Relaxed structures from a DFT study of these cases:
- MoO2Cl2 adsorbed on a full inhibitor layer of ethanol (bound by EtOH → C2H5O* + ½ H2; 5.7 per nm²) on bare Ru(0001)
- the reaction [C2H5O]* + MoO2Cl2 → Cl* + [C2H5O]MoO2Cl at a full inhibitor layer of ethanol (bound by EtOH → C2H5O* + ½ H2; 5.7 per nm²) on bare Ru(0001)
- the reaction MoO2Cl2 → MoO2Cl* + Cl* at a full inhibitor layer of ethanol (bound by EtOH → C2H5O* + ½ H2; 5.7 per nm²) on bare Ru(0001)
- MoO2Cl2 adsorbed on a full inhibitor layer of ethanol (bound by EtOH → C2H5O* + ½ H2; 5.7 per nm²), less one molecule per cell, on bare Ru(0001)
- the reaction MoO2Cl2 → MoOCl2* + O* at a full inhibitor layer of ethanol (bound by EtOH → C2H5O* + ½ H2; 5.7 per nm²), less one molecule per cell, on bare Ru(0001)
- the reaction MoO2Cl2 → MoO2Cl2* (between the inhibitors) at a full inhibitor layer of ethanol (bound by EtOH → C2H5O* + ½ H2; 5.7 per nm²), less one molecule per cell, on bare Ru(0001)
- the reaction MoO2Cl2 → MoO2Cl* + Cl* at a full inhibitor layer of ethanol (bound by EtOH → C2H5O* + ½ H2; 5.7 per nm²), less one molecule per cell, on bare Ru(0001)
- the reaction [C2H5O]* + MoO2Cl2 → Cl* + [C2H5O]MoO2Cl* at a full inhibitor layer of ethanol (bound by EtOH → C2H5O* + ½ H2; 5.7 per nm²), less one molecule per cell, on bare Ru(0001)

They can include metastable forms and reference structures, such as a clean host or a free molecule. Learned potentials proposed many of the starting structures, and made any amorphous part.

A slab (C18Cl2H45MoO11Ru100), relaxed in r2SCAN+rVV10 with the first 50 atoms held:
177
Lattice="13.485 0 0 -6.7425 11.6784 0 0 0 27.5" pbc="T T F"
Ru 0 1.557 6
Ru 2.697 1.557 6
Ru 5.394 1.557 6
Ru 8.091 1.557 6
Ru 10.788 1.557 6
Ru -1.349 3.893 6
Ru 1.348 3.893 6
Ru 4.045 3.893 6
Ru 6.742 3.893 6
Ru 9.439 3.893 6
Ru -2.697 6.229 6
Ru 0 6.229 6
Ru 2.697 6.229 6
Ru 5.394 6.229 6
Ru 8.091 6.229 6
Ru -4.046 8.564 6
Ru -1.349 8.564 6
Ru 1.348 8.564 6
Ru 4.045 8.564 6
Ru 6.742 8.564 6
Ru -5.394 10.9 6
Ru -2.697 10.9 6
Ru 0 10.9 6
Ru 2.697 10.9 6
Ru 5.394 10.9 6
Ru 1.348 0.779 8.126
Ru 4.045 0.779 8.126
Ru 6.742 0.779 8.126
Ru 9.439 0.779 8.126
Ru 12.136 0.779 8.126
Ru 0 3.114 8.126
Ru 2.697 3.114 8.126
Ru 5.394 3.114 8.126
Ru 8.091 3.114 8.126
Ru 10.788 3.114 8.126
Ru -1.349 5.45 8.126
Ru 1.348 5.45 8.126
Ru 4.045 5.45 8.126
Ru 6.742 5.45 8.126
Ru 9.439 5.45 8.126
Ru -2.697 7.786 8.126
Ru 0 7.786 8.126
Ru 2.697 7.786 8.126
Ru 5.394 7.786 8.126
Ru 8.091 7.786 8.126
Ru -4.046 10.121 8.126
Ru -1.349 10.121 8.126
Ru 1.348 10.121 8.126
Ru 4.045 10.121 8.126
Ru 6.742 10.121 8.126
Ru 2.692 1.559 10.228
Ru 5.407 1.558 10.239
Ru 10.798 1.56 10.233
Ru 6.742 3.896 10.23
Ru -0.001 6.218 10.22
Ru -4.053 8.552 10.228
Ru -1.336 8.562 10.243
Ru 6.74 8.57 10.215
Ru -2.685 10.905 10.234
Ru 0.013 1.552 10.278
Ru 8.078 1.552 10.267
Ru -1.348 3.893 10.278
Ru 1.356 3.902 10.282
Ru 4.04 3.905 10.25
Ru 9.447 3.903 10.286
Ru -2.702 6.214 10.267
Ru 2.701 6.225 10.271
Ru 5.383 6.226 10.26
Ru 8.109 6.221 10.258
Ru 1.356 8.571 10.269
Ru 4.049 8.565 10.266
Ru -5.404 10.91 10.264
Ru 0.004 10.906 10.277
Ru 2.687 10.888 10.262
Ru 5.397 10.901 10.262
Ru 1.381 0.763 12.309
Ru 4.031 0.783 12.268
Ru 9.51 0.795 12.277
Ru 12.137 0.777 12.303
Ru 2.734 3.107 12.304
Ru 5.438 3.12 12.271
Ru 8.044 3.138 12.299
Ru 10.8 3.087 12.31
Ru -1.326 5.47 12.298
Ru 1.349 5.472 12.327
Ru 4.049 5.453 12.292
Ru 6.729 5.455 12.281
Ru 0.012 7.742 12.297
Ru -2.713 7.84 12.274
Ru 2.714 7.788 12.303
Ru 5.412 7.775 12.305
Ru 8.046 7.802 12.279
Ru -4.004 10.086 12.278
Ru -1.386 10.083 12.279
Ru 6.746 10.117 12.302
Ru 1.301 10.151 12.328
Ru 6.777 0.775 12.444
Ru 0.036 3.103 12.374
Ru 9.444 5.454 12.367
Ru 4.024 10.096 12.359
O 10.854 1.495 13.84
O -0.071 6.21 13.839
O 6.764 8.629 13.808
O 6.634 2.494 13.888
O -2.806 9.266 13.893
O 0.802 11.3 14.034
Cl 2.827 1.496 14.278
O 9.289 5.606 14.345
O 4.039 10.05 14.354
O 0.237 3.053 14.469
H 2.617 8.583 14.643
H 4.289 8.035 14.766
H -1.107 11.226 14.827
H 10.873 4.377 14.86
H 5.288 4.621 15.001
H -0.103 8.942 14.965
C 3.629 8.89 15.007
H 9.268 3.689 15.095
C -0.065 11.075 15.141
C 9.845 4.626 15.181
H 7.055 4.759 15.162
H -3.977 8.205 15.193
C -3.139 8.908 15.235
C 6.841 8.881 15.214
C 11.003 1.326 15.257
C 6.314 2.745 15.259
C -0.238 6.123 15.257
H 11.724 0.519 15.408
H 7.751 9.456 15.382
H 9.312 0.053 15.5
H 5.388 2.207 15.493
C 6.168 4.224 15.517
H -0.648 5.137 15.483
H 1.846 5.703 15.533
H -0.988 6.865 15.548
H 5.992 9.521 15.458
H 7.672 6.949 15.633
H -4.226 10.74 15.608
H 8.958 1.773 15.713
H 11.405 2.263 15.653
H -2.289 8.363 15.657
C 0.124 9.698 15.723
H 1.402 7.384 15.822
H 6.908 0.159 15.896
C 9.689 0.988 15.907
H 7.119 2.329 15.872
H 5.916 7.043 15.857
C 1.077 6.356 15.954
C 6.856 7.585 15.984
H 1.152 9.564 16.049
Mo 0.718 2.615 16.093
C -3.464 10.118 16.083
H -2.588 10.745 16.255
O 0.611 0.771 16.365
C 3.6 9.077 16.519
H 6.054 4.412 16.589
C 9.855 5.096 16.624
H -0.531 9.551 16.586
H -3.07 6.03 16.716
H 2.99 9.934 16.802
Cl 2.702 3.436 16.904
H 4.608 9.249 16.903
H 9.821 0.899 16.989
H 8.839 5.27 16.984
H 0.986 6.146 17.022
H 3.205 8.184 17.009
H 6.997 7.78 17.052
H -3.843 9.787 17.055
O -0.423 3.266 17.159
H 10.333 4.348 17.262
H 6.888 10.706 17.281
C 0.118 0.094 17.524
H 12.558 0.385 17.677
H 2.005 0.157 18.558
C 0.958 0.398 18.745
H 0.884 1.452 19.018
H -6.133 11.48 19.591

A slab (C16ClH40O8Ru100), relaxed in r2SCAN+rVV10 with the first 50 atoms held:
165
Lattice="13.485 0 0 -6.7425 11.6784 0 0 0 27.5" pbc="T T F"
Ru 0 1.557 6
Ru 2.697 1.557 6
Ru 5.394 1.557 6
Ru 8.091 1.557 6
Ru 10.788 1.557 6
Ru -1.349 3.893 6
Ru 1.348 3.893 6
Ru 4.045 3.893 6
Ru 6.742 3.893 6
Ru 9.439 3.893 6
Ru -2.697 6.229 6
Ru 0 6.229 6
Ru 2.697 6.229 6
Ru 5.394 6.229 6
Ru 8.091 6.229 6
Ru -4.046 8.564 6
Ru -1.349 8.564 6
Ru 1.348 8.564 6
Ru 4.045 8.564 6
Ru 6.742 8.564 6
Ru -5.394 10.9 6
Ru -2.697 10.9 6
Ru 0 10.9 6
Ru 2.697 10.9 6
Ru 5.394 10.9 6
Ru 1.348 0.779 8.126
Ru 4.045 0.779 8.126
Ru 6.742 0.779 8.126
Ru 9.439 0.779 8.126
Ru 12.136 0.779 8.126
Ru 0 3.114 8.126
Ru 2.697 3.114 8.126
Ru 5.394 3.114 8.126
Ru 8.091 3.114 8.126
Ru 10.788 3.114 8.126
Ru -1.349 5.45 8.126
Ru 1.348 5.45 8.126
Ru 4.045 5.45 8.126
Ru 6.742 5.45 8.126
Ru 9.439 5.45 8.126
Ru -2.697 7.786 8.126
Ru 0 7.786 8.126
Ru 2.697 7.786 8.126
Ru 5.394 7.786 8.126
Ru 8.091 7.786 8.126
Ru -4.046 10.121 8.126
Ru -1.349 10.121 8.126
Ru 1.348 10.121 8.126
Ru 4.045 10.121 8.126
Ru 6.742 10.121 8.126
Ru 2.695 1.559 10.234
Ru 10.797 1.559 10.233
Ru 6.741 3.896 10.231
Ru 0.001 6.22 10.223
Ru -4.053 8.552 10.229
Ru -1.336 8.56 10.247
Ru 6.741 8.571 10.217
Ru -2.686 10.914 10.244
Ru 0.013 1.544 10.257
Ru 5.402 1.553 10.253
Ru 8.079 1.55 10.273
Ru -1.355 3.898 10.264
Ru 1.36 3.904 10.262
Ru 4.039 3.904 10.254
Ru 9.447 3.901 10.284
Ru -2.7 6.214 10.267
Ru 2.702 6.226 10.265
Ru 5.384 6.225 10.261
Ru 8.109 6.223 10.258
Ru 1.355 8.568 10.272
Ru 4.048 8.564 10.265
Ru -5.402 10.912 10.269
Ru 0.003 10.904 10.274
Ru 2.687 10.891 10.262
Ru 5.397 10.899 10.258
Ru 1.367 0.786 12.322
Ru 4.01 0.795 12.3
Ru 9.516 0.794 12.284
Ru 12.144 0.791 12.301
Ru 0.015 3.11 12.268
Ru 2.706 3.114 12.317
Ru 5.434 3.127 12.28
Ru 8.042 3.134 12.295
Ru 10.815 3.087 12.313
Ru 4.048 5.449 12.292
Ru -1.315 5.457 12.304
Ru 1.341 5.454 12.329
Ru 6.729 5.455 12.282
Ru 0.015 7.738 12.3
Ru -2.713 7.844 12.273
Ru 2.716 7.787 12.305
Ru 5.413 7.776 12.304
Ru 8.045 7.804 12.282
Ru -4.002 10.088 12.282
Ru -1.385 10.091 12.28
Ru 6.744 10.121 12.303
Ru 1.304 10.158 12.325
Ru 9.443 5.453 12.362
Ru 4.023 10.095 12.352
Ru 6.783 0.763 12.47
O 6.759 8.633 13.813
O 10.906 1.5 13.856
O 6.662 2.447 13.862
O -0.023 6.132 13.86
O -2.806 9.239 13.892
O 0.842 11.26 14.063
Cl 2.744 1.595 14.293
O 9.271 5.602 14.34
O 4.018 10.051 14.343
H 2.637 8.534 14.589
H 4.322 8.05 14.783
H -0.202 8.837 14.832
H 10.845 4.365 14.868
H -1.041 11.187 14.909
C 3.627 8.884 14.989
H 9.237 3.685 15.083
C 11.234 1.283 15.24
H 5.308 4.409 15.184
H 7.065 4.645 15.235
C 9.815 4.619 15.178
H -4.006 8.168 15.16
C -3.144 8.84 15.222
C 6.83 8.84 15.228
C -0.001 10.955 15.173
H 11.862 0.39 15.285
C 6.448 2.588 15.267
C -0.061 5.819 15.255
H -0.425 4.789 15.353
H 2.011 5.277 15.402
H 7.743 9.404 15.421
H 5.574 1.983 15.534
H 5.984 9.475 15.495
H 9.374 0.313 15.591
H 11.821 2.148 15.574
C 6.24 4.04 15.622
H 7.65 6.892 15.58
H -2.311 8.247 15.615
C 0.12 9.52 15.626
H -4.151 10.7 15.627
H -0.793 6.487 15.723
H 1.675 6.982 15.742
H 7.327 2.177 15.774
H 5.895 6.983 15.801
C 1.306 5.966 15.876
H 1.147 9.284 15.886
C 6.835 7.518 15.953
H 0.291 11.625 15.992
C 9.988 1.08 16.065
C -3.424 10.037 16.102
H 9.413 2.001 16.156
H -2.524 10.62 16.295
C 3.532 9.095 16.495
H -0.503 9.356 16.51
C 9.815 5.089 16.622
H 6.195 4.166 16.707
H -3.091 6.01 16.723
H 2.878 9.934 16.732
H 1.259 5.746 16.945
H 4.517 9.315 16.909
H 8.798 5.288 16.968
H 6.973 7.677 17.026
H 3.151 8.198 16.99
H 10.261 0.746 17.07
H -3.83 9.706 17.062
H 10.258 4.329 17.271

A slab (C16Cl2H40MoO10Ru100), relaxed in r2SCAN+rVV10 with the first 50 atoms held:
169
Lattice="13.485 0 0 -6.7425 11.6784 0 0 0 27.5" pbc="T T F"
Ru 0 1.557 6
Ru 2.697 1.557 6
Ru 5.394 1.557 6
Ru 8.091 1.557 6
Ru 10.788 1.557 6
Ru -1.349 3.893 6
Ru 1.348 3.893 6
Ru 4.045 3.893 6
Ru 6.742 3.893 6
Ru 9.439 3.893 6
Ru -2.697 6.229 6
Ru 0 6.229 6
Ru 2.697 6.229 6
Ru 5.394 6.229 6
Ru 8.091 6.229 6
Ru -4.046 8.564 6
Ru -1.349 8.564 6
Ru 1.348 8.564 6
Ru 4.045 8.564 6
Ru 6.742 8.564 6
Ru -5.394 10.9 6
Ru -2.697 10.9 6
Ru 0 10.9 6
Ru 2.697 10.9 6
Ru 5.394 10.9 6
Ru 1.348 0.779 8.126
Ru 4.045 0.779 8.126
Ru 6.742 0.779 8.126
Ru 9.439 0.779 8.126
Ru 12.136 0.779 8.126
Ru 0 3.114 8.126
Ru 2.697 3.114 8.126
Ru 5.394 3.114 8.126
Ru 8.091 3.114 8.126
Ru 10.788 3.114 8.126
Ru -1.349 5.45 8.126
Ru 1.348 5.45 8.126
Ru 4.045 5.45 8.126
Ru 6.742 5.45 8.126
Ru 9.439 5.45 8.126
Ru -2.697 7.786 8.126
Ru 0 7.786 8.126
Ru 2.697 7.786 8.126
Ru 5.394 7.786 8.126
Ru 8.091 7.786 8.126
Ru -4.046 10.121 8.126
Ru -1.349 10.121 8.126
Ru 1.348 10.121 8.126
Ru 4.045 10.121 8.126
Ru 6.742 10.121 8.126
Ru 2.683 1.55 10.241
Ru 0.019 1.551 10.24
Ru 10.777 1.556 10.248
Ru -1.354 3.904 10.247
Ru 4.055 3.906 10.242
Ru 0.004 6.227 10.227
Ru 8.095 6.235 10.244
Ru -4.055 8.556 10.239
Ru -1.331 8.564 10.249
Ru -0.005 10.898 10.247
Ru 2.717 10.887 10.247
Ru 5.404 1.554 10.254
Ru 8.088 1.568 10.258
Ru 1.353 3.901 10.275
Ru 6.737 3.886 10.253
Ru 9.438 3.888 10.253
Ru -2.697 6.215 10.274
Ru 2.701 6.222 10.268
Ru 5.39 6.226 10.267
Ru 1.344 8.562 10.265
Ru 4.054 8.575 10.257
Ru 6.744 8.559 10.26
Ru -5.39 10.909 10.267
Ru -2.693 10.905 10.251
Ru 5.387 10.889 10.273
Ru 6.778 0.748 12.313
Ru 4.049 0.826 12.298
Ru 9.394 0.765 12.303
Ru 12.115 0.825 12.277
Ru -0.027 3.086 12.29
Ru 2.74 3.107 12.289
Ru 5.349 3.099 12.318
Ru 10.836 3.093 12.313
Ru 8.089 3.153 12.32
Ru 6.776 5.444 12.319
Ru 9.42 5.429 12.307
Ru -1.329 5.47 12.31
Ru 1.347 5.455 12.326
Ru 4.037 5.473 12.301
Ru 5.414 7.745 12.299
Ru -2.72 7.816 12.289
Ru 0.019 7.757 12.32
Ru 2.733 7.783 12.302
Ru 8.066 7.784 12.296
Ru -4.008 10.081 12.291
Ru -1.383 10.087 12.312
Ru 1.324 10.147 12.291
Ru 6.767 10.096 12.304
Ru 1.34 0.743 12.356
Ru 4.054 10.094 12.363
O -1.331 2.369 13.848
O -0.022 6.189 13.826
O -2.687 9.309 13.848
O 1.343 11.641 13.848
O 3.997 2.371 13.87
O 8.096 4.694 13.857
O 1.298 0.524 14.34
H 2.907 8.27 14.339
H 7.225 10.27 14.289
O 4.047 10.024 14.354
H 5.327 7.653 14.689
H 6.087 11.598 14.679
C -6.357 11.283 14.832
H 3.046 4.592 15.04
C 3.584 8.897 15.008
H 7.675 6.951 15.233
H 6.405 1.376 15.321
C -1.331 2.449 15.279
C 3.744 2.569 15.267
C 8.134 4.844 15.279
C -0.105 6.065 15.254
H 9.41 6.566 15.271
C -2.639 9.34 15.275
C 1.24 11.608 15.273
H 4.78 4.457 15.372
H -1.588 11.201 15.353
H -3.35 11.361 15.404
H 11.088 0.59 15.536
H 10.072 2.04 15.485
H 2.762 2.133 15.476
H 8.014 2.066 15.504
H 0.124 5.026 15.506
H -1.146 6.27 15.535
C 4.695 8.006 15.522
H 0.612 10.748 15.537
H -0.352 2.095 15.618
H -1.437 3.503 15.553
C 3.798 4.038 15.614
H 0.649 8.041 15.626
H -1.79 8.724 15.593
H -3.557 8.872 15.648
H 8.914 4.183 15.666
H 7.166 4.513 15.673
C 8.427 6.276 15.657
H 1.877 6.762 15.665
H 2.244 11.437 15.669
C 7.385 1.218 15.778
C 11.02 1.636 15.846
H 4.499 2.008 15.828
H 2.915 9.191 15.834
C -2.505 10.763 15.754
C 0.848 7.01 15.933
H 4.296 7.123 16.029
H 5.337 8.555 16.213
C -6.126 10.986 16.305
H -5.174 10.482 16.471
H 3.603 4.185 16.679
H 8.433 6.387 16.743
H 6.555 10.359 16.692
H -2.467 10.8 16.846
H 0.621 0.246 16.864
H 7.278 1.2 16.865
H 11.022 1.694 16.937
H 0.74 6.933 17.016
O 10.288 4.327 17.621
O -0.456 4.591 18.019
Cl -2.182 7.354 18.298
Mo -1.99 5.092 18.531
Cl -2.271 4.642 20.737

A slab (C16Cl2H40MoO10Ru100), relaxed in r2SCAN+rVV10 with the first 50 atoms held:
169
Lattice="13.485 0 0 -6.7425 11.6784 0 0 0 27.5" pbc="T T F"
Ru 0 1.557 6
Ru 2.697 1.557 6
Ru 5.394 1.557 6
Ru 8.091 1.557 6
Ru 10.788 1.557 6
Ru -1.349 3.893 6
Ru 1.348 3.893 6
Ru 4.045 3.893 6
Ru 6.742 3.893 6
Ru 9.439 3.893 6
Ru -2.697 6.229 6
Ru 0 6.229 6
Ru 2.697 6.229 6
Ru 5.394 6.229 6
Ru 8.091 6.229 6
Ru -4.046 8.564 6
Ru -1.349 8.564 6
Ru 1.348 8.564 6
Ru 4.045 8.564 6
Ru 6.742 8.564 6
Ru -5.394 10.9 6
Ru -2.697 10.9 6
Ru 0 10.9 6
Ru 2.697 10.9 6
Ru 5.394 10.9 6
Ru 1.348 0.779 8.126
Ru 4.045 0.779 8.126
Ru 6.742 0.779 8.126
Ru 9.439 0.779 8.126
Ru 12.136 0.779 8.126
Ru 0 3.114 8.126
Ru 2.697 3.114 8.126
Ru 5.394 3.114 8.126
Ru 8.091 3.114 8.126
Ru 10.788 3.114 8.126
Ru -1.349 5.45 8.126
Ru 1.348 5.45 8.126
Ru 4.045 5.45 8.126
Ru 6.742 5.45 8.126
Ru 9.439 5.45 8.126
Ru -2.697 7.786 8.126
Ru 0 7.786 8.126
Ru 2.697 7.786 8.126
Ru 5.394 7.786 8.126
Ru 8.091 7.786 8.126
Ru -4.046 10.121 8.126
Ru -1.349 10.121 8.126
Ru 1.348 10.121 8.126
Ru 4.045 10.121 8.126
Ru 6.742 10.121 8.126
Ru 0.018 1.547 10.242
Ru 2.679 1.552 10.244
Ru -1.355 3.906 10.247
Ru 4.053 3.899 10.246
Ru 0 6.224 10.225
Ru 8.098 6.238 10.244
Ru -4.058 8.554 10.239
Ru -1.329 8.565 10.249
Ru 4.05 8.567 10.218
Ru -0.008 10.902 10.244
Ru 2.715 10.899 10.245
Ru 5.406 1.554 10.256
Ru 8.087 1.57 10.262
Ru 10.779 1.558 10.253
Ru 1.356 3.901 10.273
Ru 6.734 3.886 10.256
Ru 9.44 3.887 10.255
Ru -2.695 6.213 10.274
Ru 2.698 6.225 10.268
Ru 5.394 6.231 10.275
Ru 6.743 8.549 10.269
Ru 1.344 8.558 10.276
Ru -5.385 10.912 10.263
Ru -2.692 10.905 10.25
Ru 5.384 10.902 10.272
Ru 6.781 0.75 12.319
Ru 9.403 0.748 12.313
Ru 4.046 0.823 12.297
Ru 12.106 0.815 12.295
Ru -0.025 3.082 12.285
Ru 2.734 3.108 12.298
Ru 5.35 3.098 12.321
Ru 10.84 3.096 12.317
Ru 8.085 3.159 12.32
Ru 4.037 5.439 12.299
Ru 6.777 5.444 12.317
Ru 9.426 5.427 12.309
Ru -1.336 5.463 12.316
Ru 1.356 5.455 12.326
Ru -2.718 7.816 12.288
Ru 0.021 7.754 12.319
Ru 2.74 7.805 12.311
Ru 5.399 7.786 12.336
Ru 8.059 7.782 12.297
Ru -4.004 10.082 12.285
Ru -1.383 10.085 12.315
Ru 4.054 10.097 12.312
Ru 6.767 10.117 12.295
Ru 1.319 10.152 12.29
Ru 1.338 0.734 12.372
O -1.307 2.372 13.839
O -0.016 6.198 13.819
O 4.075 8.63 13.846
O 3.992 2.348 13.871
O 8.105 4.707 13.864
O -2.669 9.312 13.856
O 1.342 11.639 13.864
H 6.681 10.548 14.283
O 1.235 0.518 14.366
H -5.084 10.196 14.662
C -5.871 10.951 14.835
H 2.951 4.494 15.103
H 7.977 7.043 15.113
H 6.436 1.436 15.297
C -1.267 2.421 15.269
C 3.722 2.496 15.27
C 8.156 4.901 15.28
C -0.033 6.152 15.251
H 9.643 6.447 15.26
C 4.153 8.784 15.268
C -2.579 9.33 15.28
H -1.575 11.219 15.342
C 1.224 11.618 15.286
H 4.697 4.405 15.408
H 11.189 0.55 15.462
H 2.751 2.028 15.46
H 10.141 1.977 15.504
H 8.06 2.076 15.521
H 1.953 6.912 15.454
H 5.758 7.384 15.516
H 0.697 8.158 15.489
H 4.768 9.668 15.47
H -3.328 11.339 15.482
H -0.28 2.058 15.57
H -1.382 3.466 15.571
H 0.216 5.131 15.552
C 8.617 6.301 15.609
H -1.06 6.369 15.57
H -1.708 8.73 15.566
H 3.139 8.978 15.634
H 0.573 10.778 15.552
C 3.73 3.955 15.655
H 8.858 4.173 15.698
H 7.155 4.699 15.679
H 4.148 6.671 15.662
H -3.473 8.838 15.681
H 2.218 11.427 15.704
C 7.399 1.248 15.779
C 11.104 1.578 15.83
H 4.49 1.944 15.822
C 0.949 7.144 15.816
C -2.459 10.748 15.778
C 4.748 7.551 15.899
C -6.233 10.961 16.312
H 6.388 11.595 16.512
H 3.546 4.072 16.726
H 8.587 6.47 16.689
H 7.033 9.946 16.653
H 7.262 1.23 16.863
H 11.127 1.578 16.922
H 0.945 7.102 16.907
H -2.369 10.765 16.868
H -5.385 11.343 16.886
H 4.792 7.66 16.986
O 10.585 4.448 17.4
O -0.221 4.782 18.095
Cl -2.076 7.47 18.337
Mo -1.819 5.203 18.467
Cl -2.312 4.634 20.608

A slab (C16H40O8Ru100), relaxed in r2SCAN+rVV10 with the first 50 atoms held:
164
Lattice="13.485 0 0 -6.7425 11.6784 0 0 0 25" pbc="T T F"
Ru 0 1.557 6
Ru 2.697 1.557 6
Ru 5.394 1.557 6
Ru 8.091 1.557 6
Ru 10.788 1.557 6
Ru -1.349 3.893 6
Ru 1.348 3.893 6
Ru 4.045 3.893 6
Ru 6.742 3.893 6
Ru 9.439 3.893 6
Ru -2.697 6.229 6
Ru 0 6.229 6
Ru 2.697 6.229 6
Ru 5.394 6.229 6
Ru 8.091 6.229 6
Ru -4.046 8.564 6
Ru -1.349 8.564 6
Ru 1.348 8.564 6
Ru 4.045 8.564 6
Ru 6.742 8.564 6
Ru -5.394 10.9 6
Ru -2.697 10.9 6
Ru 0 10.9 6
Ru 2.697 10.9 6
Ru 5.394 10.9 6
Ru 1.348 0.779 8.126
Ru 4.045 0.779 8.126
Ru 6.742 0.779 8.126
Ru 9.439 0.779 8.126
Ru 12.136 0.779 8.126
Ru 0 3.114 8.126
Ru 2.697 3.114 8.126
Ru 5.394 3.114 8.126
Ru 8.091 3.114 8.126
Ru 10.788 3.114 8.126
Ru -1.349 5.45 8.126
Ru 1.348 5.45 8.126
Ru 4.045 5.45 8.126
Ru 6.742 5.45 8.126
Ru 9.439 5.45 8.126
Ru -2.697 7.786 8.126
Ru 0 7.786 8.126
Ru 2.697 7.786 8.126
Ru 5.394 7.786 8.126
Ru 8.091 7.786 8.126
Ru -4.046 10.121 8.126
Ru -1.349 10.121 8.126
Ru 1.348 10.121 8.126
Ru 4.045 10.121 8.126
Ru 6.742 10.121 8.126
Ru 0.018 1.547 10.242
Ru 2.679 1.551 10.245
Ru -1.355 3.906 10.247
Ru 4.053 3.899 10.246
Ru 0 6.224 10.223
Ru 8.098 6.237 10.243
Ru -4.057 8.554 10.239
Ru 4.05 8.566 10.217
Ru -0.008 10.901 10.245
Ru 2.714 10.899 10.245
Ru 5.405 1.554 10.256
Ru 8.087 1.57 10.262
Ru 10.779 1.557 10.252
Ru 1.356 3.901 10.275
Ru 6.735 3.887 10.256
Ru 9.44 3.887 10.255
Ru -2.695 6.214 10.278
Ru 2.697 6.225 10.268
Ru 5.396 6.23 10.276
Ru 6.743 8.55 10.268
Ru -1.33 8.564 10.25
Ru 1.344 8.558 10.278
Ru -5.385 10.911 10.264
Ru -2.692 10.906 10.251
Ru 5.385 10.902 10.272
Ru 9.405 0.748 12.312
Ru 4.045 0.822 12.296
Ru 6.779 0.75 12.318
Ru 12.108 0.813 12.294
Ru -0.024 3.084 12.285
Ru 2.735 3.109 12.299
Ru 5.353 3.1 12.32
Ru 10.836 3.097 12.314
Ru 8.085 3.155 12.318
Ru 4.037 5.44 12.3
Ru 6.777 5.446 12.319
Ru 9.425 5.427 12.309
Ru -1.332 5.463 12.316
Ru 1.354 5.458 12.327
Ru -2.718 7.815 12.29
Ru 0.019 7.751 12.319
Ru 2.741 7.803 12.311
Ru 5.398 7.787 12.336
Ru 8.059 7.783 12.296
Ru -4.007 10.083 12.285
Ru -1.382 10.086 12.314
Ru 4.053 10.095 12.311
Ru 6.766 10.116 12.294
Ru 1.321 10.152 12.29
Ru 1.337 0.737 12.373
O -1.314 2.376 13.847
O -0.019 6.196 13.84
O 3.996 2.349 13.878
O 8.114 4.7 13.881
O 4.077 8.634 13.856
O -2.67 9.316 13.867
O 1.339 11.639 13.869
H 6.677 10.561 14.296
O 1.231 0.528 14.379
H -5.094 10.204 14.673
C -5.878 10.963 14.845
H 2.971 4.506 15.111
H 7.983 7.025 15.149
H 6.424 1.438 15.293
C -1.287 2.421 15.266
C 3.726 2.5 15.271
C 8.183 4.885 15.287
C -0.024 6.176 15.265
H 9.653 6.452 15.251
C 4.164 8.795 15.27
C -2.588 9.36 15.284
H -1.595 11.256 15.308
C 1.211 11.619 15.285
H 4.715 4.403 15.403
H 1.969 6.933 15.431
H 11.187 0.541 15.457
H 10.121 1.946 15.473
H 2.75 2.041 15.462
H 8.046 2.077 15.505
H 5.763 7.389 15.519
H 0.719 8.181 15.46
H 4.787 9.676 15.467
H -3.346 11.37 15.451
H -0.302 2.063 15.582
H -1.407 3.468 15.571
H 0.227 5.157 15.583
C 8.638 6.288 15.627
H -1.045 6.401 15.598
H -1.714 8.769 15.59
H 3.155 8.999 15.645
H 0.553 10.782 15.55
C 3.748 3.96 15.658
H 8.894 4.152 15.693
H 7.192 4.674 15.707
H 4.153 6.684 15.681
H -3.485 8.876 15.692
H 2.2 11.423 15.714
C 7.387 1.251 15.775
C 11.084 1.567 15.821
H 4.486 1.943 15.828
C 0.972 7.173 15.804
C -2.474 10.789 15.758
C 4.757 7.563 15.909
C -6.234 10.972 16.325
H 6.388 11.606 16.527
H 3.575 4.077 16.732
H 8.624 6.449 16.709
H 7.028 9.956 16.663
H -2.381 10.831 16.847
H 7.253 1.241 16.86
H 11.092 1.565 16.915
H 0.985 7.154 16.897
H -5.385 11.351 16.899
H 4.809 7.681 16.995
